Relaxed structures: P6/mmm YGa2(10-11) on P63mc AlN(10-10)

5 cells of YGa2(10-11) on 7 of AlN(10-10), with [01-1-1] along [2-423]; the film is strained by −0.9% and −4.3% in the plane and +2.3% along its normal. The learned potential PET-MAD placed the film on the substrate, for up to three pairs of terminations. DFT then relaxed up to 6 Å on each side of the interface, with the rest of the substrate held and the rest of the film rigid, and the same atoms of each slab alone.

The interface (98 Al, 50 Ga, 98 N and 25 Y atoms), relaxed in r2SCAN+rVV10:
271
Lattice="-6.2031 4.9718 0 -9.3047 -9.9436 0 0 0 44.8" pbc="T T F"
N -12.408 -6.856 6.958
N -9.306 -6.856 6.958
N -12.408 -1.884 6.958
N -9.306 -1.884 6.958
N -6.205 -1.884 6.958
N -3.103 -1.884 6.958
N -6.205 3.088 6.958
Al -12.409 -5.106 7.154
Al -9.308 -5.106 7.154
Al -6.206 -5.106 7.154
Al -9.308 -0.134 7.154
Al -6.206 -0.134 7.154
Al -3.104 -0.134 7.154
Al -6.206 4.838 7.154
Al -10.856 -7.439 7.724
Al -7.755 -7.439 7.724
Al -10.856 -2.468 7.724
Al -7.755 -2.468 7.724
Al -4.653 -2.468 7.724
Al -7.755 2.504 7.724
Al -4.653 2.504 7.724
N -13.96 -4.367 7.787
N -10.858 -4.367 7.787
N -7.757 -4.367 7.787
N -4.655 -4.367 7.787
N -7.757 0.605 7.787
N -4.655 0.605 7.787
N -1.553 0.605 7.787
N -10.857 -6.879 9.598
N -7.755 -6.879 9.598
Al -13.958 -4.994 9.634
Al -10.857 -4.994 9.634
Al -7.755 -4.994 9.634
N -10.857 -1.907 9.598
N -7.755 -1.907 9.598
N -4.654 -1.907 9.598
Al -10.857 -0.023 9.634
Al -7.755 -0.023 9.634
Al -4.654 -0.023 9.634
Al -1.552 -0.023 9.634
N -7.755 3.065 9.598
N -4.654 3.065 9.598
N -9.306 -9.357 10.484
Al -12.407 -7.454 10.48
Al -9.306 -7.454 10.48
N -12.408 -4.386 10.484
N -9.306 -4.386 10.484
N -6.205 -4.386 10.484
Al -12.407 -2.482 10.48
Al -9.306 -2.482 10.48
Al -6.204 -2.482 10.48
Al -3.103 -2.482 10.48
N -9.306 0.586 10.484
N -6.205 0.586 10.484
N -3.103 0.586 10.484
Al -6.204 2.489 10.48
N -12.406 -6.878 12.278
N -9.305 -6.878 12.278
Al -12.406 -4.98 12.278
Al -9.305 -4.98 12.278
Al -6.203 -4.98 12.278
N -12.406 -1.906 12.278
N -9.305 -1.906 12.278
N -6.203 -1.906 12.278
N -3.102 -1.906 12.278
Al -9.305 -0.008 12.278
Al -6.203 -0.008 12.278
Al -3.102 -0.008 12.278
N -6.203 3.066 12.278
Al -6.203 4.963 12.278
Al -10.856 -7.466 13.174
Al -7.754 -7.466 13.174
N -13.957 -4.392 13.174
N -10.856 -4.392 13.174
N -7.754 -4.392 13.174
N -4.652 -4.392 13.174
Al -10.856 -2.494 13.174
Al -7.754 -2.494 13.174
Al -4.652 -2.494 13.174
N -7.754 0.58 13.174
N -4.652 0.58 13.174
N -1.551 0.58 13.174
Al -7.754 2.477 13.174
Al -4.652 2.477 13.174
N -10.856 -6.878 14.964
N -7.754 -6.878 14.964
Al -13.957 -4.98 14.964
Al -10.855 -4.98 14.964
Al -7.754 -4.98 14.964
N -10.856 -1.906 14.964
N -7.754 -1.906 14.964
N -4.652 -1.906 14.964
Al -10.856 -0.008 14.964
Al -7.754 -0.008 14.964
Al -4.652 -0.008 14.964
Al -1.551 -0.008 14.964
N -7.754 3.066 14.964
N -4.652 3.066 14.964
N -9.305 -9.364 15.86
Al -9.305 -7.466 15.86
N -12.406 -4.392 15.86
N -9.305 -4.392 15.86
N -6.203 -4.392 15.86
Al -12.406 -2.494 15.86
Al -9.305 -2.494 15.86
Al -6.203 -2.494 15.86
Al -3.102 -2.494 15.86
N -9.305 0.58 15.86
N -6.203 0.58 15.86
N -3.102 0.58 15.86
Al -6.203 2.477 15.86
Al -3.102 2.477 15.86
N -12.406 -6.878 17.651
N -9.305 -6.878 17.651
Al -12.406 -4.98 17.651
Al -9.305 -4.98 17.651
Al -6.203 -4.98 17.651
N -12.406 -1.906 17.651
N -9.305 -1.906 17.651
N -6.203 -1.906 17.651
N -3.102 -1.906 17.651
Al -9.305 -0.008 17.651
Al -6.203 -0.008 17.651
Al -3.102 -0.008 17.651
N -6.203 3.066 17.651
Al -6.203 4.963 17.651
Al -10.856 -7.466 18.546
Al -7.754 -7.466 18.546
N -13.957 -4.392 18.546
N -10.856 -4.392 18.546
N -7.754 -4.392 18.546
N -4.652 -4.392 18.546
Al -10.856 -2.494 18.546
Al -7.754 -2.494 18.546
Al -4.652 -2.494 18.546
N -7.754 0.58 18.546
N -4.652 0.58 18.546
N -1.551 0.58 18.546
Al -7.754 2.477 18.546
Al -4.652 2.477 18.546
N -10.842 -6.865 20.33
Al -13.926 -4.969 20.336
Al -4.662 -4.982 20.343
N -7.767 -1.914 20.347
N -4.652 -1.907 20.334
Al -7.766 -0.014 20.336
Al -4.645 -0.01 20.339
Al -1.558 -0.008 20.316
N -7.742 3.067 20.33
N -4.651 3.071 20.335
N -7.762 -6.872 20.352
Al -10.855 -4.967 20.358
Al -7.756 -4.975 20.36
N -10.87 -1.909 20.352
N -9.303 -9.338 21.151
Al -9.322 -2.502 21.245
Al -6.203 -2.505 21.215
Al -3.091 -2.501 21.204
N -9.313 0.579 21.23
N -6.209 0.584 21.207
N -3.092 0.569 21.232
Al -6.199 2.462 21.212
Al -3.085 2.462 21.187
Al -9.312 -7.44 21.257
N -12.393 -4.389 21.277
N -9.303 -4.398 21.277
N -6.201 -4.395 21.259
Al -12.427 -2.495 21.254
N -12.359 -6.912 22.948
Al -6.199 4.94 22.869
N -6.204 -1.858 22.988
N -3.044 -1.902 22.979
Al -6.203 0.012 22.996
N -6.194 3.038 23.047
N -9.329 -6.868 23.133
Al -12.37 -5.011 23.13
Al -9.33 -4.947 23.12
Al -6.195 -4.928 23.101
N -12.486 -1.871 23.065
N -9.361 -1.857 23.053
Al -9.366 0.04 23.051
Al -3.043 -0.021 23.064
N -14.013 -4.502 23.828
Al -4.623 -2.375 23.835
Al -4.583 2.415 23.813
Al -10.91 -7.61 23.925
Al -7.793 -7.621 23.942
N -7.754 -4.281 23.893
N -4.654 -4.238 23.949
Al -10.944 -2.499 23.864
Al -7.748 -2.423 23.865
N -7.77 0.537 23.882
N -1.444 0.477 23.898
N -4.655 0.551 23.874
Al -7.754 2.412 23.927
N -10.837 -4.324 24.015
Y -6.012 4.588 25.683
Ga -8.059 -0.255 25.769
Ga -7.577 -4.404 25.889
Ga -12.57 -7.065 25.995
Y -5.073 0.457 26.149
Y -4.429 -4.027 26.265
Ga -3.089 -1.465 26.273
Y -9.753 -6.279 26.483
Ga -7.645 -8.124 26.593
Ga -6.16 -6.276 26.569
Ga -6.827 -2.158 26.626
Y -9.847 -2.707 26.723
Ga -7.494 2.019 26.716
Ga -2.391 0.888 27.11
Ga -12.558 -5.092 27.339
Ga -9.673 -8.643 28.429
Ga -5.215 -1.762 28.455
Ga -11.028 -0.762 28.692
Ga -6.03 2.257 28.666
Ga -10.49 -4.71 28.768
Y -7.36 -4.143 28.995
Y -7.919 -0.223 28.988
Y -2.272 -1.193 29.223
Y -12.253 -7.202 29.347
Y -12.868 -3.053 29.364
Ga -14.752 -5.523 29.508
Ga -4.939 0.349 29.602
Ga -9.396 -6.595 29.736
Ga -4.388 -3.623 29.717
Ga -9.898 -2.589 29.714
Ga -7.646 -6.252 31.38
Ga -13.229 -5.257 31.38
Ga -8.266 -2.274 31.38
Ga -3.304 0.709 31.38
Ga -8.886 1.703 31.38
Y -9.678 -8.688 31.936
Y -10.298 -4.71 31.936
Y -5.336 -1.727 31.936
Y -10.918 -0.733 31.936
Y -5.956 2.25 31.936
Ga -12.326 -7.146 32.498
Ga -7.364 -4.163 32.498
Ga -12.947 -3.168 32.498
Ga -2.401 -1.18 32.498
Ga -7.984 -0.185 32.498
Ga -10.628 -6.815 34.146
Ga -5.665 -3.832 34.146
Ga -11.248 -2.838 34.146
Ga -6.285 0.145 34.146
Ga -6.906 4.123 34.146
Y -7.709 -6.269 34.656
Y -13.292 -5.274 34.656
Y -8.329 -2.291 34.656
Y -3.367 0.692 34.656
Y -8.95 1.686 34.656
Ga -9.675 -8.696 35.256
Ga -10.296 -4.719 35.256
Ga -5.333 -1.736 35.256
Ga -10.916 -0.741 35.256
Ga -5.954 2.242 35.256
Ga -8.006 -8.35 37.031
Ga -8.626 -4.373 37.031
Ga -3.663 -1.39 37.031
Ga -9.246 -0.395 37.031
Ga -4.284 2.588 37.031
Y -10.569 -6.817 37.41
Y -5.606 -3.834 37.41
Y -11.189 -2.84 37.41
Y -6.227 0.143 37.41
Y -6.847 4.121 37.41
Ga -7.288 -6.182 37.867
Ga -12.871 -5.187 37.867
Ga -7.909 -2.204 37.867
Ga -2.946 0.779 37.867
Ga -8.529 1.773 37.867

The strained slab of P6/mmm YGa2(10-11) alone (50 Ga and 25 Y atoms), relaxed in r2SCAN+rVV10:
75
Lattice="-6.2031 4.9718 0 -9.3047 -9.9436 0 0 0 25.6" pbc="T T F"
Ga -12.644 -7.212 6.856
Ga -7.681 -4.229 6.856
Ga -13.264 -3.235 6.857
Ga -2.718 -1.246 6.856
Ga -8.301 -0.252 6.856
Y -9.367 -6.572 7.324
Y -4.404 -3.589 7.324
Y -9.987 -2.595 7.324
Y -5.025 0.388 7.324
Y -5.645 4.366 7.324
Ga -6.351 -6.041 7.697
Ga -11.934 -5.047 7.697
Ga -6.971 -2.064 7.697
Ga -2.009 0.919 7.697
Ga -7.592 1.914 7.698
Ga -9.686 -8.681 9.499
Ga -10.307 -4.703 9.5
Ga -5.344 -1.72 9.5
Ga -10.927 -0.726 9.5
Ga -5.963 2.257 9.499
Y -12.273 -7.134 10.053
Y -7.31 -4.151 10.052
Y -12.893 -3.156 10.053
Y -2.348 -1.168 10.053
Y -7.931 -0.173 10.052
Ga -9.357 -6.588 10.607
Ga -4.394 -3.604 10.606
Ga -9.977 -2.61 10.607
Ga -5.015 0.373 10.607
Ga -5.636 4.35 10.607
Ga -7.653 -6.252 12.252
Ga -13.236 -5.257 12.252
Ga -8.273 -2.274 12.252
Ga -3.311 0.709 12.252
Ga -8.894 1.703 12.252
Y -9.685 -8.688 12.808
Y -10.305 -4.71 12.808
Y -5.343 -1.727 12.808
Y -10.926 -0.733 12.808
Y -5.963 2.25 12.808
Ga -12.334 -7.146 13.37
Ga -7.371 -4.163 13.37
Ga -12.954 -3.168 13.37
Ga -2.409 -1.179 13.37
Ga -7.992 -0.185 13.37
Ga -10.635 -6.815 15.018
Ga -5.672 -3.832 15.018
Ga -11.255 -2.838 15.018
Ga -6.293 0.145 15.018
Ga -6.913 4.123 15.018
Y -7.716 -6.269 15.527
Y -13.299 -5.274 15.527
Y -8.337 -2.291 15.527
Y -3.374 0.692 15.527
Y -8.957 1.686 15.527
Ga -9.683 -8.696 16.128
Ga -10.303 -4.719 16.128
Ga -5.34 -1.736 16.128
Ga -10.923 -0.741 16.128
Ga -5.961 2.242 16.128
Ga -8.013 -8.35 17.902
Ga -8.633 -4.373 17.902
Ga -3.671 -1.39 17.902
Ga -9.254 -0.395 17.902
Ga -4.291 2.588 17.902
Y -10.576 -6.817 18.282
Y -5.614 -3.834 18.282
Y -11.197 -2.84 18.282
Y -6.234 0.143 18.282
Y -6.854 4.121 18.282
Ga -7.296 -6.182 18.739
Ga -12.879 -5.187 18.739
Ga -7.916 -2.204 18.739
Ga -2.954 0.779 18.739
Ga -8.536 1.773 18.739
